Relaxed structures from a DFT study of one Ag atom on free-standing monolayer 1H-MoS2 with two neighbouring empty S columns

They can include metastable forms and reference structures, such as a clean host or a free molecule. Learned potentials proposed many of the starting structures, and made any amorphous part.

A slab (AgMo27S50, net moment 1 μB), relaxed in r2SCAN+rVV10:
78
Lattice="14.2758 8.2421 0 -14.2758 8.2421 0 0 0 17" pbc="T T F"
S 2.174 1.26 6.646
S -2.329 4.025 6.647
S 0.747 4 6.65
S -5.546 4.113 6.64
S 3.937 4.083 6.638
S 7.145 4.129 6.631
S -3.965 6.849 6.636
S -0.793 6.841 6.642
S 2.372 6.841 6.636
S -7.183 6.874 6.635
S 5.564 6.872 6.636
S 8.802 6.898 6.644
S -8.782 9.612 6.635
S -5.558 9.618 6.631
S -2.364 9.631 6.63
S 0.795 9.623 6.632
S 3.953 9.637 6.635
S 7.169 9.625 6.639
S 10.45 9.617 6.643
S -3.922 12.394 6.631
S 5.515 12.383 6.641
S -0.732 12.461 6.625
S 2.293 12.466 6.643
S -2.155 15.209 6.612
S -10.47 6.905 6.655
Mo -2.236 2.215 8.202
Mo 0.656 2.203 8.219
Mo 3.891 2.25 8.19
Mo -7.156 5.04 8.188
Mo -3.953 5.007 8.191
Mo -0.788 4.989 8.2
Mo 2.36 4.995 8.192
Mo 5.544 5.027 8.182
Mo -12.11 7.728 8.207
Mo -8.791 7.793 8.187
Mo -5.568 7.778 8.182
Mo -2.377 7.784 8.185
Mo 0.792 7.777 8.187
Mo 3.962 7.787 8.184
Mo 7.175 7.79 8.186
Mo 10.433 7.812 8.195
Mo -7.16 10.531 8.179
Mo -3.954 10.548 8.179
Mo 5.552 10.542 8.187
Mo 8.773 10.528 8.193
Mo -0.773 10.565 8.181
Mo 2.353 10.568 8.185
Mo -5.518 13.294 8.18
Mo -2.316 13.331 8.184
Mo 3.901 13.317 8.191
Mo 0.744 13.47 8.187
Mo -0.645 15.91 8.204
S -2.345 4.038 9.744
S -5.553 4.118 9.739
S 3.947 4.088 9.733
S 7.147 4.127 9.728
S 2.376 6.848 9.737
S -10.456 6.9 9.739
S -7.179 6.877 9.735
S -3.969 6.857 9.735
S -0.795 6.855 9.74
S 5.563 6.87 9.731
S 8.794 6.888 9.73
S -8.772 9.616 9.732
S -5.558 9.621 9.727
S -2.366 9.635 9.733
S 0.792 9.626 9.736
S 3.951 9.635 9.735
S 7.163 9.621 9.737
S 10.432 9.613 9.749
S -3.926 12.389 9.729
S 5.517 12.381 9.735
S -0.736 12.452 9.739
S 2.291 12.462 9.733
S 0.766 4.029 9.756
S -12.052 9.524 9.765
S -2.167 15.172 9.784
Ag -0.792 1.215 10.388

A slab (AgMo27S50, net moment 1 μB), relaxed in r2SCAN+rVV10:
78
Lattice="14.2758 8.2421 0 -14.2758 8.2421 0 0 0 17" pbc="T T F"
S -2.333 3.995 6.643
S -5.545 4.119 6.632
S 3.933 4.074 6.636
S -3.954 6.847 6.636
S -0.794 6.827 6.642
S 2.361 6.827 6.636
S -7.166 6.877 6.637
S 5.55 6.862 6.632
S 8.772 6.891 6.631
S 12.093 7.013 6.612
S -12.097 9.496 6.646
S -8.772 9.611 6.638
S -5.542 9.625 6.637
S -2.356 9.639 6.64
S 0.789 9.625 6.641
S 3.949 9.627 6.636
S 7.158 9.622 6.63
S 10.426 9.62 6.625
S -7.128 12.367 6.632
S -3.902 12.416 6.645
S 5.527 12.378 6.642
S -0.723 12.484 6.643
S 2.32 12.456 6.647
S 0.745 3.965 6.655
S -10.438 6.89 6.65
Mo 0.637 2.134 8.207
Mo -2.238 2.152 8.188
Mo -7.145 5.04 8.187
Mo -3.948 4.996 8.186
Mo -0.793 4.962 8.192
Mo 2.353 4.975 8.188
Mo 5.54 5.019 8.18
Mo 8.754 5.059 8.181
Mo -12.041 7.711 8.219
Mo -8.771 7.789 8.192
Mo -5.552 7.78 8.185
Mo -2.37 7.779 8.188
Mo 0.787 7.767 8.188
Mo 3.952 7.774 8.183
Mo 7.158 7.787 8.18
Mo 10.386 7.813 8.185
Mo 13.456 7.969 8.203
Mo -10.382 10.488 8.19
Mo -7.151 10.531 8.182
Mo 5.552 10.535 8.186
Mo 8.763 10.533 8.182
Mo -3.943 10.561 8.187
Mo -0.772 10.576 8.193
Mo 2.359 10.558 8.192
Mo 3.926 13.308 8.201
Mo -2.295 13.372 8.196
Mo 0.799 13.441 8.202
S -2.338 3.995 9.733
S 0.747 3.98 9.739
S -5.544 4.116 9.736
S 3.942 4.081 9.732
S 7.147 4.127 9.729
S -3.956 6.847 9.735
S -0.795 6.83 9.736
S 2.366 6.829 9.736
S -7.158 6.877 9.737
S 5.553 6.861 9.728
S 8.766 6.891 9.729
S -8.762 9.617 9.734
S -5.545 9.626 9.731
S -2.362 9.635 9.738
S 0.789 9.617 9.739
S 3.954 9.62 9.736
S 7.161 9.618 9.733
S 10.416 9.621 9.739
S -3.914 12.415 9.73
S 2.324 12.435 9.744
S 5.539 12.369 9.74
S -0.735 12.471 9.75
S 2.222 1.286 9.765
S -10.404 6.891 9.756
S 12.055 7.021 9.784
Ag 0.656 15.193 10.388

A slab (AgMo27S50, net moment 1 μB), relaxed in r2SCAN+rVV10:
78
Lattice="14.2758 8.2421 0 -14.2758 8.2421 0 0 0 17" pbc="T T F"
S -2.315 4.179 6.723
S 4.017 4.203 6.671
S 7.215 4.175 6.715
S -3.947 6.905 6.738
S 5.636 6.929 6.733
S 8.866 6.94 6.746
S -8.698 9.624 6.674
S -5.494 9.643 6.714
S -2.313 9.636 6.734
S 7.217 9.668 6.746
S -3.86 12.403 6.727
S -0.671 12.405 6.734
S -2.14 15.172 6.729
S 0.835 0.564 6.792
S 0.778 3.937 6.81
S -5.527 4.158 6.756
S 2.418 6.838 6.76
S -7.191 6.912 6.766
S -0.746 6.875 6.752
S -10.527 6.954 6.797
S 0.854 9.612 6.756
S 4.012 9.634 6.751
S 10.506 9.681 6.762
S 2.382 12.414 6.761
S 5.537 12.41 6.772
Mo 4.118 2.426 8.206
Mo -7.09 10.556 8.246
Mo -2.206 2.472 8.325
Mo 2.445 4.98 8.3
Mo -7.135 5.069 8.306
Mo -3.953 5.092 8.305
Mo -0.759 5.064 8.327
Mo 5.615 5.086 8.263
Mo -5.543 7.828 8.285
Mo -2.344 7.81 8.298
Mo 0.837 7.782 8.307
Mo 4.022 7.795 8.299
Mo 7.237 7.832 8.289
Mo 10.5 7.838 8.291
Mo -8.816 7.855 8.3
Mo -0.727 10.541 8.302
Mo 2.425 10.538 8.316
Mo -3.904 10.562 8.277
Mo 5.596 10.555 8.309
Mo 8.811 10.572 8.304
Mo -5.453 13.323 8.268
Mo -2.248 13.307 8.29
Mo 0.839 13.314 8.33
Mo 3.931 13.327 8.34
Mo -0.427 15.691 8.325
Mo 0.161 2.233 8.396
Mo -12.174 7.501 8.416
S 2.429 6.838 9.843
S -7.173 6.929 9.828
S 5.639 6.898 9.836
S 8.859 6.92 9.818
S -2.335 9.643 9.85
S -8.717 9.682 9.824
S -5.519 9.662 9.825
S -7.063 12.402 9.803
S -3.88 12.399 9.826
S 0.791 4.007 9.89
S 4.013 4.139 9.858
S -5.526 4.158 9.854
S -2.338 4.192 9.911
S -10.43 6.927 9.939
S -3.959 6.921 9.853
S -0.756 6.899 9.869
S 0.844 9.609 9.861
S 4.019 9.619 9.866
S 7.221 9.649 9.855
S 10.491 9.661 9.853
S -0.7 12.396 9.881
S 2.379 12.394 9.897
S 5.564 12.394 9.864
S -2.19 15.14 9.863
S 0.503 0.488 10.102
Ag -11.589 9.769 10.329

A slab (AgMo27S50, net moment 1 μB), relaxed in r2SCAN+rVV10:
78
Lattice="14.2758 8.2421 0 -14.2758 8.2421 0 0 0 17" pbc="T T F"
Ag 2.449 3.079 6.007
S 2.148 1.252 7.828
S -5.542 4.112 7.848
S 2.364 6.842 7.848
S -10.446 6.887 7.85
S -7.173 6.872 7.847
S -3.963 6.852 7.847
S -0.801 6.855 7.846
S 5.564 6.878 7.85
S -8.786 9.608 7.85
S -2.363 9.649 7.848
S 0.788 9.634 7.847
S 3.953 9.636 7.849
S 7.177 9.625 7.85
S 10.46 9.613 7.848
S -7.119 12.37 7.848
S 5.529 12.373 7.848
S -0.726 12.49 7.845
S -2.164 15.232 7.82
S -2.337 3.999 7.857
S 0.744 3.986 7.857
S 3.936 4.079 7.861
S 8.796 6.896 7.854
S -5.555 9.624 7.851
S -3.911 12.409 7.853
S 2.296 12.467 7.855
Mo -2.192 2.161 9.4
Mo 0.613 2.153 9.398
Mo -7.149 5.036 9.398
Mo -3.949 4.999 9.396
Mo -0.798 4.991 9.388
Mo 2.351 4.992 9.403
Mo 5.554 5.03 9.389
Mo 8.761 5.058 9.398
Mo -12.108 7.699 9.377
Mo -8.788 7.789 9.395
Mo -5.563 7.779 9.397
Mo -2.377 7.791 9.396
Mo 0.785 7.781 9.396
Mo 3.956 7.784 9.396
Mo 7.175 7.791 9.397
Mo 10.422 7.813 9.403
Mo -10.398 10.477 9.401
Mo -7.165 10.531 9.395
Mo 5.559 10.538 9.398
Mo 8.785 10.53 9.4
Mo -3.952 10.561 9.398
Mo -0.771 10.585 9.398
Mo 2.353 10.569 9.397
Mo 3.916 13.307 9.394
Mo -2.303 13.358 9.402
Mo 0.768 13.499 9.397
Mo -0.723 16.044 9.411
S -2.329 4.005 10.937
S 0.737 3.993 10.938
S -5.541 4.115 10.949
S 3.94 4.08 10.937
S 7.146 4.13 10.943
S -0.801 6.845 10.944
S 2.365 6.844 10.949
S -10.464 6.893 10.933
S -7.176 6.874 10.947
S -3.962 6.851 10.946
S 5.561 6.868 10.942
S 8.789 6.894 10.946
S -12.116 9.48 10.946
S -8.785 9.608 10.945
S -5.558 9.624 10.943
S -2.363 9.646 10.947
S 0.788 9.632 10.948
S 3.953 9.634 10.946
S 7.175 9.623 10.948
S -3.915 12.407 10.946
S 5.526 12.375 10.946
S 2.297 12.469 10.939
S 10.46 9.617 10.956
S -0.722 12.487 10.955
S -2.171 15.227 10.993

A slab (AgMo27S50, net moment 1 μB), relaxed in r2SCAN+rVV10:
78
Lattice="14.2758 8.2421 0 -14.2758 8.2421 0 0 0 17" pbc="T T F"
S 2.115 1.239 6.141
S -2.366 3.993 6.133
S 0.7 3.98 6.139
S -5.579 4.1 6.123
S 7.106 4.117 6.139
S -4.002 6.841 6.128
S -0.839 6.836 6.128
S 2.323 6.828 6.131
S -10.495 6.882 6.14
S -7.216 6.861 6.13
S 5.518 6.851 6.136
S 8.748 6.881 6.131
S 12.061 6.973 6.081
S -5.597 9.616 6.136
S -2.401 9.636 6.126
S 0.749 9.623 6.123
S 3.912 9.62 6.128
S 7.133 9.608 6.126
S 10.419 9.605 6.118
S -3.957 12.397 6.13
S 5.486 12.362 6.128
S -0.763 12.479 6.116
S 2.26 12.458 6.134
S 3.889 4.061 6.155
S -8.828 9.601 6.155
Mo -2.231 2.155 7.673
Mo 0.561 2.152 7.689
Mo 3.828 2.225 7.692
Mo -7.185 5.02 7.676
Mo -3.987 4.987 7.675
Mo -0.833 4.976 7.682
Mo 2.302 4.982 7.688
Mo 5.508 5.015 7.692
Mo 8.72 5.049 7.682
Mo -12.152 7.683 7.688
Mo -8.825 7.767 7.688
Mo -5.601 7.767 7.679
Mo -2.415 7.78 7.676
Mo 0.743 7.773 7.677
Mo 3.915 7.772 7.68
Mo 7.133 7.778 7.678
Mo 10.381 7.802 7.672
Mo -7.192 10.526 7.692
Mo 5.518 10.525 7.676
Mo 8.745 10.516 7.673
Mo -3.987 10.55 7.678
Mo -0.809 10.576 7.673
Mo 2.313 10.559 7.675
Mo -2.343 13.348 7.672
Mo 3.877 13.297 7.681
Mo 0.729 13.49 7.672
Mo -0.767 16.034 7.662
S -2.372 3.99 9.217
S 0.696 3.984 9.227
S -5.577 4.097 9.225
S 3.887 4.1 9.234
S 7.116 4.123 9.235
S -7.206 6.849 9.229
S -3.998 6.838 9.225
S -0.84 6.841 9.226
S 2.317 6.842 9.23
S -10.494 6.878 9.225
S 5.522 6.868 9.229
S 8.755 6.888 9.223
S -8.795 9.58 9.234
S -5.58 9.61 9.228
S -2.397 9.637 9.225
S 0.748 9.626 9.225
S 3.911 9.625 9.225
S 7.136 9.612 9.224
S 10.42 9.604 9.226
S -3.947 12.399 9.223
S 5.49 12.359 9.226
S -0.764 12.481 9.227
S 2.255 12.456 9.216
S 2.036 1.193 9.271
S 12.071 6.979 9.254
Ag 3.688 2.143 10.919

A slab (AgMo27S50, net moment 1 μB), relaxed in r2SCAN+rVV10:
78
Lattice="14.2758 8.2421 0 -14.2758 8.2421 0 0 0 17" pbc="T T F"
Ag -11.865 9.49 6.665
S -0.631 1.277 7.108
S -2.338 4.109 7.103
S 0.884 4.08 7.141
S 10.397 9.634 7.107
S -2.15 15.119 7.109
S -5.528 4.142 7.152
S 3.969 4.074 7.226
S -7.172 6.912 7.191
S -3.946 6.898 7.163
S -0.753 6.891 7.152
S 2.428 6.851 7.196
S 5.601 6.864 7.192
S 8.823 6.887 7.169
S -10.467 6.957 7.175
S -8.781 9.632 7.22
S -5.529 9.647 7.195
S 0.83 9.631 7.174
S 3.995 9.628 7.172
S 7.188 9.624 7.16
S -2.33 9.662 7.178
S -7.093 12.379 7.203
S -3.876 12.403 7.194
S 2.352 12.445 7.161
S 5.559 12.392 7.163
S -0.68 12.452 7.175
Mo -2.255 2.266 8.617
Mo -0.534 15.934 8.616
Mo 0.778 2.293 8.691
Mo -3.919 5.037 8.691
Mo -0.75 5.019 8.67
Mo -7.125 5.057 8.715
Mo -5.54 7.802 8.73
Mo -2.342 7.806 8.714
Mo 0.831 7.79 8.725
Mo 4.01 7.795 8.739
Mo 7.215 7.798 8.722
Mo 10.469 7.831 8.676
Mo 5.591 10.55 8.715
Mo 8.798 10.544 8.694
Mo -3.913 10.566 8.741
Mo -0.729 10.574 8.733
Mo 2.402 10.561 8.722
Mo -5.473 13.308 8.737
Mo -2.248 13.343 8.731
Mo 3.943 13.314 8.71
Mo 0.844 13.443 8.719
Mo 2.404 5.007 8.758
Mo 5.585 5.034 8.756
Mo -12.068 7.627 8.765
Mo -8.789 7.817 8.754
Mo -10.337 10.512 8.802
Mo -7.125 10.545 8.753
S -2.295 4.058 10.21
S -12.064 9.485 10.236
S 10.477 9.64 10.216
S -2.082 15.278 10.228
S 0.748 4.048 10.275
S -5.504 4.131 10.25
S 3.984 4.098 10.335
S -0.765 6.849 10.252
S -10.448 6.865 10.311
S -7.151 6.885 10.277
S -3.928 6.865 10.262
S 2.411 6.87 10.291
S 5.617 6.889 10.289
S 8.862 6.923 10.255
S -8.738 9.624 10.328
S -5.516 9.632 10.292
S -2.322 9.641 10.283
S 0.837 9.63 10.281
S 4.003 9.647 10.279
S 7.211 9.639 10.261
S -7.078 12.386 10.297
S -3.868 12.42 10.285
S 2.357 12.445 10.269
S 5.559 12.388 10.261
S -0.67 12.473 10.291

A slab (Mo27S50), relaxed in r2SCAN+rVV10:
77
Lattice="14.2758 8.2421 0 -14.2758 8.2421 0 0 0 17" pbc="T T F"
S 2.136 1.234 6.943
S 12.169 7.026 6.92
S -2.362 9.642 6.95
S 0.791 9.619 6.95
S 10.45 9.626 6.945
S -0.716 12.478 6.945
S -2.343 4.012 6.954
S 0.733 3.976 6.956
S -5.551 4.118 6.95
S 3.927 4.067 6.955
S 7.15 4.129 6.954
S -0.799 6.839 6.953
S 2.366 6.827 6.952
S -10.468 6.891 6.954
S -7.182 6.879 6.952
S -3.967 6.856 6.951
S 5.563 6.861 6.954
S 8.81 6.902 6.959
S -8.792 9.613 6.955
S -5.555 9.631 6.954
S 3.955 9.622 6.95
S 7.17 9.619 6.95
S -3.895 12.422 6.959
S 2.303 12.449 6.952
S 5.521 12.375 6.953
Mo 0.589 2.143 8.501
Mo -2.219 2.193 8.5
Mo 3.86 2.231 8.501
Mo -7.156 5.041 8.5
Mo -3.955 5.006 8.5
Mo -0.799 4.973 8.501
Mo 2.348 4.971 8.5
Mo 5.538 5.016 8.5
Mo 8.769 5.064 8.5
Mo -12.125 7.682 8.501
Mo -8.8 7.792 8.5
Mo -5.566 7.785 8.5
Mo -2.378 7.786 8.5
Mo 0.787 7.769 8.5
Mo 3.959 7.773 8.5
Mo 7.178 7.788 8.5
Mo 10.45 7.835 8.5
Mo -7.164 10.532 8.5
Mo 5.554 10.534 8.5
Mo 8.775 10.532 8.5
Mo -3.944 10.565 8.5
Mo -0.769 10.575 8.5
Mo 2.358 10.557 8.5
Mo 3.905 13.308 8.5
Mo -2.267 13.376 8.5
Mo 0.788 13.464 8.5
Mo -0.662 16.1 8.5
S -2.344 4.013 10.047
S 0.734 3.977 10.045
S 3.928 4.067 10.046
S 7.15 4.129 10.046
S -0.799 6.839 10.048
S 2.367 6.827 10.049
S -10.468 6.891 10.047
S -7.182 6.879 10.049
S -3.967 6.856 10.05
S 5.563 6.861 10.046
S 8.81 6.902 10.041
S -8.792 9.613 10.046
S -5.554 9.631 10.046
S 3.955 9.622 10.05
S -3.895 12.422 10.04
S 2.302 12.449 10.048
S 5.521 12.375 10.048
S 2.136 1.234 10.059
S -5.551 4.118 10.05
S 12.169 7.025 10.08
S -2.362 9.642 10.05
S 0.79 9.619 10.05
S 7.17 9.619 10.05
S 10.45 9.626 10.056
S -0.717 12.477 10.055
